Relaxed structures: P63/mmc MgMoN2(0001) on P-3m1 MgBe2N2(0001)

2 cells of MgMoN2(0001) on 2 of MgBe2N2(0001), with [11-20] along [11-20]; the film is strained by +1.1% and +1.1% in the plane and −0.3% along its normal. The learned potential PET-MAD placed the film on the substrate, for up to three pairs of terminations. DFT then relaxed up to 6 Å on each side of the interface, with the rest of the substrate held and the rest of the film rigid, and the same atoms of each slab alone.

The interface (16 Be, 18 Mg, 10 Mo and 36 N atoms), relaxed in r2SCAN+rVV10:
80
Lattice="2.9372 0 0 0 5.0874 0 0 0 60.48" pbc="T T F"
Be 1.471 0.849 7.462
Be 0.003 3.392 7.462
N 0.002 1.696 7.809
N 1.471 4.24 7.809
Mg 0.005 0.002 9.256
Mg 1.474 2.545 9.256
N 1.473 0.849 10.658
N 0.004 3.393 10.658
Be 0.003 1.697 11.13
Be 1.471 4.241 11.13
Be 1.469 0.848 12.421
Be 0 3.392 12.421
N 0 1.696 12.901
N 1.469 4.239 12.901
Mg 0 0 14.297
Mg 1.469 2.544 14.297
N 1.469 0.848 15.694
N 0 3.392 15.694
Be 0 1.696 16.173
Be 1.469 4.239 16.173
Be 1.469 0.848 17.475
Be 0 3.392 17.475
N 0 1.696 17.954
N 1.469 4.239 17.954
Mg 0 0 19.351
Mg 1.469 2.544 19.351
N 1.469 0.848 20.747
N 0 3.392 20.747
Be 0 1.696 21.227
Be 1.469 4.239 21.227
Be 1.469 0.835 22.51
Be 0 3.404 22.532
N 0 1.693 23
N 1.469 4.243 22.998
Mg 0 0.057 24.41
Mg 1.469 2.482 24.39
N 0 3.441 25.756
N 1.469 0.822 25.904
Be 1.469 4.123 26.095
Be 0 1.98 26.55
Mg 0 0.017 27.405
N 0 1.773 28.357
N 1.469 4.237 28.407
Mo 1.469 0.906 29.672
Mo 0 3.408 29.66
N 0 1.739 30.948
N 1.469 4.271 30.949
Mg 0 0.033 32.276
Mg 1.469 2.585 32.284
N 1.469 0.884 33.61
N 0 3.428 33.61
Mo 2.935 1.734 34.9
Mo 1.466 4.277 34.9
N 1.469 0.887 36.188
N 0.001 3.43 36.188
Mg 0.001 0.039 37.517
Mg 1.469 2.583 37.517
N 0.001 1.734 38.849
N 1.47 4.278 38.849
Mo 1.473 0.885 40.137
Mo 0.004 3.428 40.137
N 0.001 1.732 41.425
N 1.47 4.276 41.425
Mg 0.001 0.036 42.757
Mg 1.47 2.58 42.757
N 1.469 0.884 44.086
N 0 3.428 44.086
Mo 2.935 1.734 45.376
Mo 1.466 4.277 45.376
N 1.469 0.887 46.664
N 0.001 3.43 46.664
Mg 0.002 0.043 47.997
Mg 1.471 2.576 48.002
N 0.004 1.719 49.333
N 1.472 4.292 49.289
Mo 1.473 0.87 50.635
Mo 0.006 3.446 50.564
N 1.472 4.262 51.799
N 0.004 1.755 51.872
Mg 1.474 2.622 53.031

The strained slab of P63/mmc MgMoN2(0001) alone (10 Mg, 10 Mo and 20 N atoms), relaxed in r2SCAN+rVV10:
40
Lattice="2.9372 0 0 0 5.0874 0 0 0 40.32" pbc="T T F"
Mg 2.937 0.067 7.291
N 1.468 4.306 8.407
N 2.937 1.696 8.486
Mo 2.937 3.403 9.639
Mo 1.468 0.893 9.713
N 1.468 4.253 10.947
N 2.937 1.743 10.985
Mg 2.937 0.025 12.288
Mg 1.468 2.581 12.296
N 1.468 0.879 13.632
N 2.937 3.422 13.632
Mo 2.934 1.728 14.922
Mo 1.465 4.272 14.922
N 1.468 0.881 16.21
N 0 3.425 16.21
Mg 0 0.033 17.539
Mg 1.469 2.577 17.539
N 0.001 1.729 18.871
N 1.469 4.272 18.871
Mo 1.472 0.879 20.159
Mo 0.004 3.423 20.159
N 0.001 1.726 21.447
N 1.469 4.27 21.447
Mg 0 0.03 22.779
Mg 1.469 2.574 22.779
N 1.468 0.879 24.108
N 2.937 3.422 24.108
Mo 2.934 1.728 25.397
Mo 1.465 4.272 25.397
N 1.468 0.881 26.686
N 0 3.425 26.686
Mg 0.001 0.037 28.018
Mg 1.47 2.571 28.023
N 1.471 4.287 29.311
N 0.003 1.713 29.355
Mo 0.005 3.44 30.586
Mo 1.473 0.864 30.657
N 1.471 4.256 31.82
N 0.003 1.749 31.894
Mg 1.473 2.616 33.053
